Relaxed crystal structures

Sc2VC2N (P63/mmc), relaxed in r2SCAN:
{"group": "P6_3/mmc", "cell": {"a": 3.237, "c": 14.388}, "sites": [["N", "2a", 0, 0, 0], ["Sc", "4f", "1/3", "2/3", 0.0866], ["C", "4f", "2/3", "1/3", 0.1944], ["V", "2b", 0, 0, 0.25]]}

ScCrBC (P63mc), relaxed in r2SCAN:
{"group": "P6_3mc", "cell": {"a": 3.272, "c": 9.358}, "sites": [["Sc", "2a", 0, 0, 0], ["C", "2b", "2/3", "1/3", 0.1544], ["Cr", "2b", "1/3", "2/3", 0.2373], ["B", "2b", "2/3", "1/3", 0.3268]]}

ScTiCN (P4/mmm), relaxed in r2SCAN:
{"group": "P4/mmm", "cell": {"a": 3.114, "c": 13.31}, "sites": [["Sc", "1a", 0, 0, 0], ["N", "1c", 0.5, 0.5, 0], ["N", "2g", 0, 0, 0.1719], ["Sc", "2h", 0.5, 0.5, 0.1701], ["Ti", "2g", 0, 0, 0.338], ["C", "2h", 0.5, 0.5, 0.3399], ["C", "1b", 0, 0, 0.5], ["Ti", "1d", 0.5, 0.5, 0.5]]}

Sc3ReC4 (Immm), relaxed in r2SCAN:
{"group": "Immm", "cell": {"a": 3.339, "b": 4.482, "c": 12.427}, "sites": [["Re", "2a", 0, 0, 0], ["Sc", "2c", 0.5, 0.5, 0], ["Sc", "4j", 0.5, 0, 0.192], ["C", "8l", 0, 0.3387, 0.1277]]}

LiSc2CoC4 (Immm), relaxed in PBEsol:
{"group": "Immm", "cell": {"a": 3.37, "b": 4.221, "c": 11.604}, "sites": [["Co", "2a", 0, 0, 0], ["Li", "2c", 0.5, 0.5, 0], ["Sc", "4j", 0.5, 0, 0.1827], ["C", "8l", 0, 0.3387, 0.1201]]}

Sc2CrC3 (P63/mmc), relaxed in PBEsol:
{"group": "P6_3/mmc", "cell": {"a": 3.226, "c": 14.533}, "sites": [["C", "2a", 0, 0, 0], ["Sc", "4f", "1/3", "2/3", 0.0864], ["C", "4f", "2/3", "1/3", 0.1979], ["Cr", "2b", 0, 0, 0.25]]}

ScNbC2 (P63/mmc), relaxed in r2SCAN:
{"group": "P6_3/mmc", "cell": {"a": 3.228, "c": 10.438}, "sites": [["Sc", "2a", 0, 0, 0], ["Nb", "2c", "1/3", "2/3", 0.25], ["C", "4f", "1/3", "2/3", 0.6316]]}

ScVC2 (Pnma), relaxed in r2SCAN:
{"group": "Pnma", "cell": {"a": 5.242, "b": 3.256, "c": 10.212}, "sites": [["Sc", "4c", 0.0851, 0.25, 0.1389], ["V", "4c", 0.4053, 0.25, 0.8954], ["C", "4c", 0.1448, 0.25, 0.7518], ["C", "4c", 0.7266, 0.25, 0.0147]]}
